Relaxed crystal structures

Sn3Ir2Se3 (R-3), relaxed in r2SCAN+rVV10:
{"group": "R-3", "cell": {"a": 12.698, "c": 15.588}, "sites": [["Sn", "18f", 0.0104, 0.1717, 0.3396], ["Sn", "18f", 0.0607, 0.6048, 0.6067], ["Ir", "6c", 0, 0, 0.246], ["Ir", "18f", 0.0004, 0.5004, 0.7551], ["Se", "18f", 0.0173, 0.1813, 0.8343], ["Se", "18f", 0.0521, 0.601, 0.1005]]}

Rh2Sn3S3 (R-3), relaxed in r2SCAN+rVV10:
{"group": "R-3", "cell": {"a": 12.315, "c": 15.073}, "sites": [["Sn", "18f", 0.0157, 0.1773, 0.3395], ["Sn", "18f", 0.0579, 0.6011, 0.6027], ["Rh", "6c", 0, 0, 0.2424], ["Rh", "18f", 0.0005, 0.5029, 0.7589], ["S", "18f", 0.0189, 0.1824, 0.8336], ["S", "18f", 0.0508, 0.6, 0.0995]]}

Rh2Ge3Te3 (Pca21), relaxed in r2SCAN+rVV10:
{"group": "Pca2_1", "cell": {"a": 6.376, "b": 17.642, "c": 6.399}, "sites": [["Rh", "4a", 0.9974, 0.0913, 0], ["Rh", "4a", 0.0024, 0.2364, 0.2236], ["Ge", "4a", 0.845, 0.1172, 0.3448], ["Ge", "4a", 0.1569, 0.2106, 0.8814], ["Ge", "4a", 0.4852, 0.4196, 0.1979], ["Te", "4a", 0.3835, 0.0498, 0.1152], ["Te", "4a", 0.6134, 0.2742, 0.1051], ["Te", "4a", 0.0771, 0.384, 0.1194]]}

Rh2Ge3Te3 (Cc), relaxed in r2SCAN+rVV10:
{"group": "Cc", "cell": {"a": 16.778, "b": 6.49, "c": 6.503, "beta": 97.13}, "sites": [["Rh", "4a", 0.921, 0.7442, 0.97], ["Rh", "4a", 0.0727, 0.7477, 0.8026], ["Ge", "4a", 0.9451, 0.5958, 0.6361], ["Ge", "4a", 0.0471, 0.9074, 0.1429], ["Ge", "4a", 0.2724, 0.1952, 0.8789], ["Te", "4a", 0.8905, 0.1252, 0.8361], ["Te", "4a", 0.1168, 0.3627, 0.942], ["Te", "4a", 0.2216, 0.8215, 0.9659]]}

Rh2Ge3Te3 (Cc), relaxed in r2SCAN+rVV10:
{"group": "Cc", "cell": {"a": 17.532, "b": 6.4, "c": 6.431, "beta": 102.08}, "sites": [["Rh", "4a", 0.921, 0.7696, 0.97], ["Rh", "4a", 0.1025, 0.754, 0.7158], ["Te", "4a", 0.9576, 0.6189, 0.617], ["Ge", "4a", 0.0625, 0.9004, 0.04], ["Ge", "4a", 0.282, 0.2134, 0.8236], ["Ge", "4a", 0.9065, 0.1051, 0.8064], ["Te", "4a", 0.1383, 0.36, 0.8494], ["Te", "4a", 0.249, 0.8153, 0.8857]]}

Rh2Si3Te3 (Pc), relaxed in r2SCAN+rVV10:
{"group": "Pc", "cell": {"a": 17.03, "b": 6.326, "c": 6.304, "beta": 96.26}, "sites": [["Rh", "2a", 0.0958, 0.7389, 0.019], ["Rh", "2a", 0.2404, 0.7637, 0.8292], ["Rh", "2a", 0.747, 0.7273, 0.9507], ["Rh", "2a", 0.8966, 0.2183, 0.9543], ["Si", "2a", 0.1173, 0.601, 0.6784], ["Si", "2a", 0.2125, 0.905, 0.165], ["Si", "2a", 0.4242, 0.2203, 0.8849], ["Si", "2a", 0.5644, 0.276, 0.9201], ["Si", "2a", 0.7798, 0.596, 0.6198], ["Si", "2a", 0.8707, 0.1249, 0.5812], ["Te", "2a", 0.0482, 0.1328, 0.8941], ["Te", "2a", 0.2795, 0.3629, 0.9554], ["Te", "2a", 0.3939, 0.8294, 0.9697], ["Te", "2a", 0.5875, 0.6701, 0.8312], ["Te", "2a", 0.732, 0.1306, 0.8352], ["Te", "2a", 0.9474, 0.6277, 0.8535]]}

Rh2Ge3Te3 (P-1), relaxed in r2SCAN+rVV10:
{"group": "P-1", "cell": {"a": 8.948, "b": 8.964, "c": 9.06, "alpha": 89.77, "beta": 89.83, "gamma": 89.92}, "sites": [["Rh", "2i", 0.2413, 0.2452, 0.2551], ["Rh", "2i", 0.7535, 0.2549, 0.2566], ["Rh", "2i", 0.2498, 0.7566, 0.2616], ["Rh", "2i", 0.7446, 0.7463, 0.2631], ["Ge", "2i", -0.0012, 0.3335, 0.1732], ["Ge", "2i", 0.4964, 0.8265, 0.3496], ["Ge", "2i", 0.1586, -0.0012, 0.3366], ["Ge", "2i", 0.6581, 0.4992, 0.2405], ["Ge", "2i", 0.8531, 0.6452, 0.5082], ["Ge", "2i", 0.8525, 0.3538, 0.5038], ["Te", "2i", -0.001, 0.6495, 0.1483], ["Te", "2i", 0.4968, 0.1468, 0.3584], ["Te", "2i", 0.8564, -0.0022, 0.3574], ["Te", "2i", 0.3673, 0.4991, 0.1794], ["Te", "2i", 0.3315, 0.1617, -0.0057], ["Te", "2i", 0.3311, 0.8381, -0.0009]]}

Rh2Ge3Te2Se (P-1), relaxed in r2SCAN+rVV10:
{"group": "P-1", "cell": {"a": 9.074, "b": 8.812, "c": 8.757, "alpha": 89.88, "beta": 89.93, "gamma": 89.81}, "sites": [["Rh", "2i", 0.2409, 0.2445, 0.251], ["Rh", "2i", 0.7517, 0.2521, 0.2468], ["Rh", "2i", 0.2512, 0.7579, 0.2553], ["Rh", "2i", 0.7416, 0.7498, 0.2512], ["Ge", "2i", -0.0026, 0.3336, 0.1748], ["Ge", "2i", 0.4973, 0.8296, 0.3404], ["Ge", "2i", 0.1571, -0.0008, 0.3399], ["Ge", "2i", 0.6586, 0.4994, 0.174], ["Ge", "2i", 0.801, 0.6374, 0.5014], ["Ge", "2i", 0.8001, 0.3614, 0.4985], ["Te", "2i", -0.0021, 0.65, 0.1521], ["Te", "2i", 0.4974, 0.1486, 0.3522], ["Te", "2i", 0.8584, -0.0022, 0.3512], ["Te", "2i", 0.3573, 0.4983, 0.1501], ["Se", "2i", 0.3179, 0.1356, -0.0006], ["Se", "2i", 0.3171, 0.8641, 0.0023]]}

Rh2Ge3Te3 (P1), relaxed in r2SCAN+rVV10:
{"group": "P1", "cell": {"a": 8.954, "b": 8.954, "c": 8.979, "alpha": 89.84, "beta": 89.9, "gamma": 89.91}, "sites": [["Rh", "1a", 0.243, 0.243, 0.258], ["Rh", "1a", 0.7549, 0.2555, 0.2554], ["Rh", "1a", 0.2529, 0.7531, 0.266], ["Rh", "1a", 0.7438, 0.7456, 0.2532], ["Rh", "1a", 0.7592, 0.7542, 0.7608], ["Rh", "1a", 0.2493, 0.7424, 0.7493], ["Rh", "1a", 0.7512, 0.2447, 0.7474], ["Rh", "1a", 0.2586, 0.2517, 0.7464], ["Ge", "1a", 0.0001, 0.332, 0.1738], ["Ge", "1a", 0.0057, 0.6712, 0.8421], ["Ge", "1a", 0.501, 0.8259, 0.347], ["Ge", "1a", 0.5052, 0.1766, 0.657], ["Ge", "1a", 0.1607, -0.0041, 0.3419], ["Ge", "1a", 0.8409, 0.0009, 0.6749], ["Ge", "1a", 0.6609, 0.4981, 0.1823], ["Ge", "1a", 0.3423, 0.499, 0.8093], ["Ge", "1a", 0.6792, 0.8312, 0.0079], ["Ge", "1a", 0.1521, 0.3487, 0.4998], ["Ge", "1a", 0.8567, 0.3314, 0.5047], ["Ge", "1a", 0.1754, 0.637, 0.5038], ["Te", "1a", 0.0027, 0.6511, 0.1494], ["Te", "1a", 0.0037, 0.3508, 0.8578], ["Te", "1a", 0.4996, 0.1504, 0.3629], ["Te", "1a", 0.5065, 0.851, 0.6479], ["Te", "1a", 0.8564, -0.0032, 0.3556], ["Te", "1a", 0.1445, 0, 0.6502], ["Te", "1a", 0.3576, 0.4957, 0.1613], ["Te", "1a", 0.6449, 0.5012, 0.8536], ["Te", "1a", 0.3375, 0.1517, 0.0008], ["Te", "1a", 0.3542, 0.8351, 0.0045], ["Te", "1a", 0.6714, 0.1384, 0.005], ["Te", "1a", 0.8535, 0.6372, 0.509]]}

Pb3Ir2S3 (R-3), relaxed in r2SCAN+rVV10:
{"group": "R-3", "cell": {"a": 12.598, "c": 15.419}, "sites": [["Pb", "18f", 0.0133, 0.1728, 0.3393], ["Pb", "18f", 0.06, 0.6027, 0.6053], ["Ir", "6c", 0, 0, 0.2343], ["Ir", "18f", -0.0009, 0.5032, 0.7644], ["S", "18f", 0.0123, 0.1772, 0.835], ["S", "18f", 0.0538, 0.6052, 0.1024]]}

Rh2Ge3Te3 (R-3), relaxed in r2SCAN:
{"group": "R-3", "cell": {"a": 12.704, "c": 15.605}, "sites": [["Ge", "18f", 0.0015, 0.1661, 0.3386], ["Ge", "18f", 0.0612, 0.6103, 0.6113], ["Rh", "6c", 0, 0, 0.257], ["Rh", "18f", 0.0014, 0.497, 0.7458], ["Te", "18f", 0.0219, 0.1839, 0.834], ["Te", "18f", 0.0521, 0.5982, 0.0984]]}
